Relaxed structures from a DFT study of an adlayer of NO on Pt(111)

They can include metastable forms and reference structures, such as a clean host or a free molecule. Learned potentials proposed many of the starting structures, and made any amorphous part.

A slab (N17O17Pt76), relaxed in rev-vdW-DF2 with the first 38 atoms held:
110
Lattice="12.1874 0 0 -6.0937 10.5546 0 0 0 22.5" pbc="T T F"
Pt 0 0 6
Pt 4.811 0.555 6
Pt 9.622 1.111 6
Pt 2.245 1.667 6
Pt 7.056 2.222 6
Pt -0.321 2.777 6
Pt 4.49 3.333 6
Pt 9.301 3.889 6
Pt 1.924 4.444 6
Pt 6.735 5 6
Pt -0.641 5.555 6
Pt 4.169 6.111 6
Pt -3.207 6.666 6
Pt 1.604 7.222 6
Pt 6.414 7.777 6
Pt -0.962 8.333 6
Pt 3.849 8.888 6
Pt -3.528 9.444 6
Pt 1.283 9.999 6
Pt 3.207 0.37 8.283
Pt 8.018 0.926 8.283
Pt 0.641 1.481 8.283
Pt 5.452 2.037 8.283
Pt 10.263 2.592 8.283
Pt 2.886 3.148 8.283
Pt 7.697 3.703 8.283
Pt 0.321 4.259 8.283
Pt 5.132 4.814 8.283
Pt -2.245 5.37 8.283
Pt 2.566 5.925 8.283
Pt 7.377 6.481 8.283
Pt 0 7.036 8.283
Pt 4.811 7.592 8.283
Pt -2.566 8.147 8.283
Pt 2.245 8.703 8.283
Pt -5.132 9.258 8.283
Pt -0.321 9.814 8.283
Pt 4.49 10.369 8.283
Pt 1.625 0.168 10.544
Pt 0.95 5.727 10.52
Pt -4.186 7.918 10.534
Pt 5.447 9.076 10.524
Pt -1.894 9.631 10.522
Pt 6.474 0.825 10.568
Pt 11.256 1.331 10.591
Pt 3.891 1.882 10.563
Pt 8.698 2.489 10.627
Pt 1.281 2.946 10.576
Pt -1.287 4.077 10.635
Pt 3.559 4.625 10.629
Pt 5.755 6.257 10.574
Pt -1.609 6.847 10.567
Pt 3.205 7.374 10.568
Pt 0.654 8.55 10.555
Pt 2.913 10.231 10.554
Pt 6.14 3.555 10.672
Pt 8.355 5.178 10.674
Pt 4.831 0.585 12.816
Pt 9.658 1.176 12.841
Pt 2.347 1.579 12.848
Pt 1.939 4.319 12.828
Pt 1.584 7.143 12.836
Pt 6.38 7.743 12.785
Pt 3.801 8.894 12.809
Pt -3.552 9.382 12.779
Pt -0.693 5.387 12.895
Pt -0.954 8.302 12.908
Pt 1.306 10.091 12.873
Pt 6.061 10.516 12.916
Pt 7.151 2.405 13.048
Pt -3.272 6.476 12.96
Pt -0.212 2.689 13.115
Pt 4.511 3.283 13.051
Pt 6.596 5.076 13.13
Pt 4.017 6.024 13.146
Pt 9.47 4.124 14.098
N 4.827 7.735 14.142
N 6.351 0.801 14.211
N 0.938 5.616 14.207
N -1.649 6.845 14.216
N -4.269 7.939 14.174
N 0.761 8.469 14.203
N -2.022 9.696 14.164
N 3.003 10.187 14.223
N 10.363 2.276 14.431
N 7.9 3.099 14.787
N 2.074 1.456 14.865
N -5.741 10.441 14.862
N 0.823 2.919 14.982
N 4.306 3.266 15.043
N 6.331 5.361 15.081
N 3.829 5.436 15.166
O 4.923 7.909 15.336
O 6.329 0.679 15.402
O 0.882 5.723 15.4
O -1.614 6.986 15.413
O -4.303 8.041 15.37
O 0.769 8.483 15.399
O -2.018 9.677 15.359
O 2.971 10.15 15.414
O 10.417 1.858 15.57
O 2.817 1.348 15.767
O 5.121 3.001 15.836
O 5.728 10.337 15.771
O 7.724 2.733 15.9
O 7.159 5.583 15.877
O 0.384 3.231 16.02
N -1.973 4.671 15.98
O 3.333 6.076 15.995
O 9.637 4.37 16.93

A slab (N17O17Pt76), relaxed in rev-vdW-DF2 with the first 38 atoms held:
110
Lattice="12.1874 0 0 -6.0937 10.5546 0 0 0 22.5" pbc="T T F"
Pt 0 0 6
Pt 4.811 0.555 6
Pt 9.622 1.111 6
Pt 2.245 1.667 6
Pt 7.056 2.222 6
Pt -0.321 2.777 6
Pt 4.49 3.333 6
Pt 9.301 3.889 6
Pt 1.924 4.444 6
Pt 6.735 5 6
Pt -0.641 5.555 6
Pt 4.169 6.111 6
Pt -3.207 6.666 6
Pt 1.604 7.222 6
Pt 6.414 7.777 6
Pt -0.962 8.333 6
Pt 3.849 8.888 6
Pt -3.528 9.444 6
Pt 1.283 9.999 6
Pt 3.207 0.37 8.283
Pt 8.018 0.926 8.283
Pt 0.641 1.481 8.283
Pt 5.452 2.037 8.283
Pt 10.263 2.592 8.283
Pt 2.886 3.148 8.283
Pt 7.697 3.703 8.283
Pt 0.321 4.259 8.283
Pt 5.132 4.814 8.283
Pt -2.245 5.37 8.283
Pt 2.566 5.925 8.283
Pt 7.377 6.481 8.283
Pt 0 7.036 8.283
Pt 4.811 7.592 8.283
Pt -2.566 8.147 8.283
Pt 2.245 8.703 8.283
Pt -5.132 9.258 8.283
Pt -0.321 9.814 8.283
Pt 4.49 10.369 8.283
Pt 3.864 1.867 10.55
Pt 8.327 5.187 10.533
Pt -1.611 6.87 10.531
Pt 3.214 7.391 10.545
Pt -1.916 9.641 10.544
Pt 1.606 0.191 10.58
Pt 6.422 0.728 10.62
Pt 11.244 1.341 10.573
Pt 8.655 2.413 10.595
Pt 1.294 2.996 10.612
Pt 6.09 3.521 10.568
Pt -1.259 4.093 10.608
Pt 3.536 4.629 10.612
Pt 0.995 5.748 10.623
Pt 5.795 6.312 10.607
Pt -4.186 7.956 10.595
Pt 0.646 8.543 10.585
Pt 5.487 9.078 10.561
Pt 2.868 10.215 10.561
Pt 3.912 9.025 12.723
Pt 2.121 1.67 12.837
Pt -3.197 6.549 12.843
Pt -0.023 0.071 12.911
Pt 4.682 0.524 12.876
Pt 9.701 1.147 12.913
Pt 7.064 2.049 12.897
Pt 4.404 3.355 12.943
Pt 9.373 3.787 12.879
Pt 6.736 4.908 12.886
Pt -0.537 5.591 12.864
Pt 4.211 6.251 12.914
Pt 1.706 7.418 12.904
Pt -0.951 8.37 12.855
Pt -3.694 9.334 12.864
Pt -0.24 2.901 13.042
Pt 1.94 4.655 13.186
Pt 6.311 7.926 13.411
Pt 1.503 10.078 13.485
N -2.637 8.091 14.143
N 2.931 0.268 14.174
N 5.432 1.998 14.19
N 2.74 3.036 14.231
N 7.802 3.471 14.194
N 5.075 4.903 14.194
N -2.089 5.224 14.177
N 7.385 6.39 14.23
N 0.099 7.11 14.158
N 3.357 7.673 14.244
N -0.356 9.862 14.265
N 11.844 0.101 14.989
N 9.928 0.933 14.998
N -0.281 2.946 15.002
N 1.795 5.412 15.209
O -2.64 8.064 15.344
O 2.964 0.256 15.371
O 5.426 1.978 15.393
O 2.839 2.862 15.42
O 7.79 3.499 15.393
O 5.111 4.888 15.401
O -2.124 5.273 15.377
O 7.546 6.184 15.408
O 0.037 7.153 15.362
O 3.409 7.749 15.442
N 5.902 8.558 15.362
O -0.634 9.801 15.435
N 2.251 10.118 15.427
O 0.316 0.677 15.777
O 9.906 1.807 15.787
O 0.093 3.747 15.759
O 2.561 5.198 16.035
O 6.622 8.389 16.255
O 1.648 10.509 16.338

A slab (N17O17Pt76), relaxed in rev-vdW-DF2 with the first 38 atoms held:
110
Lattice="12.1874 0 0 -6.0937 10.5546 0 0 0 22.5" pbc="T T F"
Pt 0 0 6
Pt 4.811 0.555 6
Pt 9.622 1.111 6
Pt 2.245 1.667 6
Pt 7.056 2.222 6
Pt -0.321 2.777 6
Pt 4.49 3.333 6
Pt 9.301 3.889 6
Pt 1.924 4.444 6
Pt 6.735 5 6
Pt -0.641 5.555 6
Pt 4.169 6.111 6
Pt -3.207 6.666 6
Pt 1.604 7.222 6
Pt 6.414 7.777 6
Pt -0.962 8.333 6
Pt 3.849 8.888 6
Pt -3.528 9.444 6
Pt 1.283 9.999 6
Pt 3.207 0.37 8.283
Pt 8.018 0.926 8.283
Pt 0.641 1.481 8.283
Pt 5.452 2.037 8.283
Pt 10.263 2.592 8.283
Pt 2.886 3.148 8.283
Pt 7.697 3.703 8.283
Pt 0.321 4.259 8.283
Pt 5.132 4.814 8.283
Pt -2.245 5.37 8.283
Pt 2.566 5.925 8.283
Pt 7.377 6.481 8.283
Pt 0 7.036 8.283
Pt 4.811 7.592 8.283
Pt -2.566 8.147 8.283
Pt 2.245 8.703 8.283
Pt -5.132 9.258 8.283
Pt -0.321 9.814 8.283
Pt 4.49 10.369 8.283
Pt 3.193 7.434 10.507
Pt -4.167 7.917 10.547
Pt 5.441 9.077 10.514
Pt 1.634 0.182 10.6
Pt 6.378 0.743 10.568
Pt 11.258 1.321 10.594
Pt 8.658 2.42 10.575
Pt 1.334 2.946 10.589
Pt 6.108 3.525 10.575
Pt -1.275 4.082 10.562
Pt 3.555 4.608 10.553
Pt 8.336 5.171 10.62
Pt 0.952 5.748 10.584
Pt 5.789 6.257 10.588
Pt -1.599 6.887 10.584
Pt 0.588 8.532 10.574
Pt 2.883 10.212 10.569
Pt 3.839 1.794 10.684
Pt -1.925 9.621 10.67
Pt 0.113 0.018 12.807
Pt 4.587 3.429 12.837
Pt 4.188 6.105 12.821
Pt 1.52 7.281 12.816
Pt 6.425 7.719 12.805
Pt 1.04 9.977 12.812
Pt 9.607 1.135 12.918
Pt 7.033 2.285 12.863
Pt -0.113 2.784 12.877
Pt 9.331 3.883 12.904
Pt 2.021 4.419 12.864
Pt -0.69 5.754 12.857
Pt -3.325 6.598 12.907
Pt 3.837 8.932 12.864
Pt -3.441 9.346 12.884
Pt 4.609 0.553 13.132
Pt 2.131 1.482 13.722
Pt 6.591 5.208 13.758
N 7.924 0.853 14.138
N 0.349 4.415 14.13
N 2.548 6.036 14.146
N 4.809 7.606 14.122
Pt -0.721 8.184 14.084
N 2.177 8.767 14.119
N -5.117 9.208 14.124
N 5.427 2.13 14.211
N 10.484 2.565 14.183
N -2.213 5.375 14.19
N 4.617 10.441 14.153
N 3.036 3.234 14.328
N 7.783 3.708 14.39
N -2.763 7.943 14.477
N -1.156 10.009 14.825
O 7.928 0.849 15.343
O 0.378 4.396 15.335
O 2.559 6.037 15.344
O 4.777 7.654 15.326
O 2.229 8.76 15.325
O -5.214 9.196 15.323
O 5.484 2.236 15.41
O 10.464 2.551 15.384
O -2.202 5.34 15.395
O 4.589 10.417 15.356
O 8 3.405 15.531
O 3.169 3.579 15.476
N 1.926 0.93 15.632
N 5.939 5.482 15.634
O -3.147 7.89 15.616
N -0.083 7.343 15.846
O -1.333 10.308 15.956
O 1.593 1.672 16.454
O 6.641 5.436 16.551
O -0.59 7.663 16.832

A slab (N19O19Pt76), relaxed in rev-vdW-DF2 with the first 38 atoms held:
114
Lattice="12.1874 0 0 -6.0937 10.5546 0 0 0 22.5" pbc="T T F"
Pt 0 0 6
Pt 4.811 0.555 6
Pt 9.622 1.111 6
Pt 2.245 1.667 6
Pt 7.056 2.222 6
Pt -0.321 2.777 6
Pt 4.49 3.333 6
Pt 9.301 3.889 6
Pt 1.924 4.444 6
Pt 6.735 5 6
Pt -0.641 5.555 6
Pt 4.169 6.111 6
Pt -3.207 6.666 6
Pt 1.604 7.222 6
Pt 6.414 7.777 6
Pt -0.962 8.333 6
Pt 3.849 8.888 6
Pt -3.528 9.444 6
Pt 1.283 9.999 6
Pt 3.207 0.37 8.283
Pt 8.018 0.926 8.283
Pt 0.641 1.481 8.283
Pt 5.452 2.037 8.283
Pt 10.263 2.592 8.283
Pt 2.886 3.148 8.283
Pt 7.697 3.703 8.283
Pt 0.321 4.259 8.283
Pt 5.132 4.814 8.283
Pt -2.245 5.37 8.283
Pt 2.566 5.925 8.283
Pt 7.377 6.481 8.283
Pt 0 7.036 8.283
Pt 4.811 7.592 8.283
Pt -2.566 8.147 8.283
Pt 2.245 8.703 8.283
Pt -5.132 9.258 8.283
Pt -0.321 9.814 8.283
Pt 4.49 10.369 8.283
Pt 1.609 0.189 10.581
Pt 6.42 0.745 10.581
Pt 11.231 1.3 10.581
Pt 3.854 1.856 10.582
Pt 8.665 2.411 10.581
Pt 1.289 2.967 10.581
Pt 6.099 3.522 10.582
Pt -1.277 4.078 10.582
Pt 3.533 4.633 10.582
Pt 8.344 5.189 10.581
Pt 0.968 5.744 10.582
Pt 5.778 6.3 10.582
Pt -1.598 6.855 10.582
Pt 3.212 7.411 10.582
Pt -4.164 7.966 10.581
Pt 0.647 8.522 10.582
Pt 5.457 9.077 10.582
Pt -1.919 9.633 10.581
Pt 2.892 10.188 10.581
Pt 0.002 0.006 12.92
Pt 4.813 0.561 12.92
Pt 9.624 1.117 12.92
Pt 2.247 1.672 12.92
Pt 7.058 2.227 12.92
Pt -0.319 2.783 12.92
Pt 4.492 3.339 12.92
Pt 9.303 3.894 12.92
Pt 1.926 4.45 12.92
Pt 6.737 5.005 12.92
Pt -0.64 5.561 12.921
Pt 4.171 6.116 12.92
Pt -3.206 6.671 12.92
Pt 1.604 7.227 12.921
Pt 6.416 7.783 12.92
Pt -0.96 8.338 12.921
Pt 3.85 8.893 12.92
Pt -3.526 9.449 12.92
Pt 1.285 10.005 12.92
N 3.209 0.376 14.212
N 8.02 0.931 14.212
N 0.643 1.487 14.212
N 5.454 2.042 14.212
N 10.265 2.598 14.212
N 2.889 3.154 14.212
N 7.699 3.708 14.212
N 0.323 4.264 14.211
N 5.133 4.82 14.212
N -2.244 5.374 14.212
N 2.567 5.931 14.212
N 7.378 6.486 14.212
N 0 7.042 14.215
N 4.812 7.597 14.212
N -2.566 8.154 14.212
N 2.246 8.707 14.212
N -5.13 9.264 14.212
N -0.319 9.819 14.212
N 4.492 10.374 14.212
O 3.208 0.377 15.414
O 8.02 0.931 15.414
O 0.643 1.487 15.414
O 5.454 2.042 15.414
O 10.264 2.598 15.414
O 2.888 3.154 15.414
O 7.698 3.708 15.414
O 0.322 4.264 15.413
O 5.133 4.82 15.414
O -2.245 5.375 15.414
O 2.567 5.931 15.414
O 7.378 6.486 15.414
O -0.001 7.042 15.416
O 4.812 7.597 15.414
O -2.566 8.154 15.414
O 2.246 8.708 15.414
O -5.131 9.265 15.414
O -0.319 9.82 15.414
O 4.491 10.375 15.414

A slab (N19O19Pt76), relaxed in rev-vdW-DF2 with the first 38 atoms held:
114
Lattice="12.1874 0 0 -6.0937 10.5546 0 0 0 22.5" pbc="T T F"
Pt 0 0 6
Pt 4.811 0.555 6
Pt 9.622 1.111 6
Pt 2.245 1.667 6
Pt 7.056 2.222 6
Pt -0.321 2.777 6
Pt 4.49 3.333 6
Pt 9.301 3.889 6
Pt 1.924 4.444 6
Pt 6.735 5 6
Pt -0.641 5.555 6
Pt 4.169 6.111 6
Pt -3.207 6.666 6
Pt 1.604 7.222 6
Pt 6.414 7.777 6
Pt -0.962 8.333 6
Pt 3.849 8.888 6
Pt -3.528 9.444 6
Pt 1.283 9.999 6
Pt 3.207 0.37 8.283
Pt 8.018 0.926 8.283
Pt 0.641 1.481 8.283
Pt 5.452 2.037 8.283
Pt 10.263 2.592 8.283
Pt 2.886 3.148 8.283
Pt 7.697 3.703 8.283
Pt 0.321 4.259 8.283
Pt 5.132 4.814 8.283
Pt -2.245 5.37 8.283
Pt 2.566 5.925 8.283
Pt 7.377 6.481 8.283
Pt 0 7.036 8.283
Pt 4.811 7.592 8.283
Pt -2.566 8.147 8.283
Pt 2.245 8.703 8.283
Pt -5.132 9.258 8.283
Pt -0.321 9.814 8.283
Pt 4.49 10.369 8.283
Pt 1.603 0.185 10.573
Pt 6.415 0.741 10.573
Pt 11.225 1.296 10.574
Pt 3.848 1.852 10.574
Pt 8.659 2.407 10.573
Pt 1.282 2.962 10.573
Pt 6.093 3.518 10.573
Pt -1.283 4.073 10.573
Pt 3.528 4.629 10.573
Pt 8.339 5.185 10.572
Pt 0.962 5.741 10.573
Pt 5.773 6.296 10.573
Pt -1.604 6.851 10.573
Pt 3.207 7.406 10.574
Pt -4.169 7.962 10.573
Pt 0.642 8.518 10.573
Pt 5.453 9.073 10.573
Pt -1.924 9.63 10.573
Pt 2.887 10.184 10.573
Pt 0 0.001 12.948
Pt 4.812 0.556 12.947
Pt 9.621 1.112 12.947
Pt 2.246 1.666 12.947
Pt 7.056 2.223 12.945
Pt -0.321 2.778 12.947
Pt 4.491 3.333 12.947
Pt 9.301 3.889 12.944
Pt 1.925 4.444 12.944
Pt 6.736 4.999 12.944
Pt -0.641 5.555 12.946
Pt 4.17 6.112 12.947
Pt -3.207 6.665 12.947
Pt 1.604 7.222 12.948
Pt 6.415 7.777 12.947
Pt -0.962 8.331 12.943
Pt 3.848 8.89 12.944
Pt -3.527 9.443 12.943
Pt 1.282 9.999 12.946
N 1.604 0.184 14.282
N 6.415 0.741 14.284
N 11.225 1.296 14.283
N 3.849 1.852 14.284
N 8.659 2.408 14.284
N 1.283 2.963 14.282
N 6.094 3.519 14.284
N -1.283 4.074 14.284
N 3.528 4.63 14.283
N 8.339 5.185 14.284
N 0.963 5.74 14.282
N 5.774 6.296 14.283
N -1.603 6.851 14.283
N 3.208 7.408 14.283
N -4.169 7.963 14.283
N 0.641 8.518 14.283
N 5.452 9.073 14.282
N -1.924 9.628 14.281
N 2.887 10.184 14.283
O 1.605 0.184 15.478
O 6.415 0.742 15.48
O 11.226 1.296 15.48
O 3.848 1.852 15.48
O 8.659 2.408 15.48
O 1.283 2.963 15.478
O 6.094 3.519 15.48
O -1.283 4.074 15.48
O 3.527 4.629 15.479
O 8.339 5.185 15.48
O 0.963 5.74 15.479
O 5.774 6.295 15.479
O -1.602 6.852 15.479
O 3.208 7.408 15.479
O -4.169 7.964 15.479
O 0.64 8.518 15.479
O 5.452 9.073 15.479
O -1.924 9.628 15.477
O 2.887 10.184 15.479
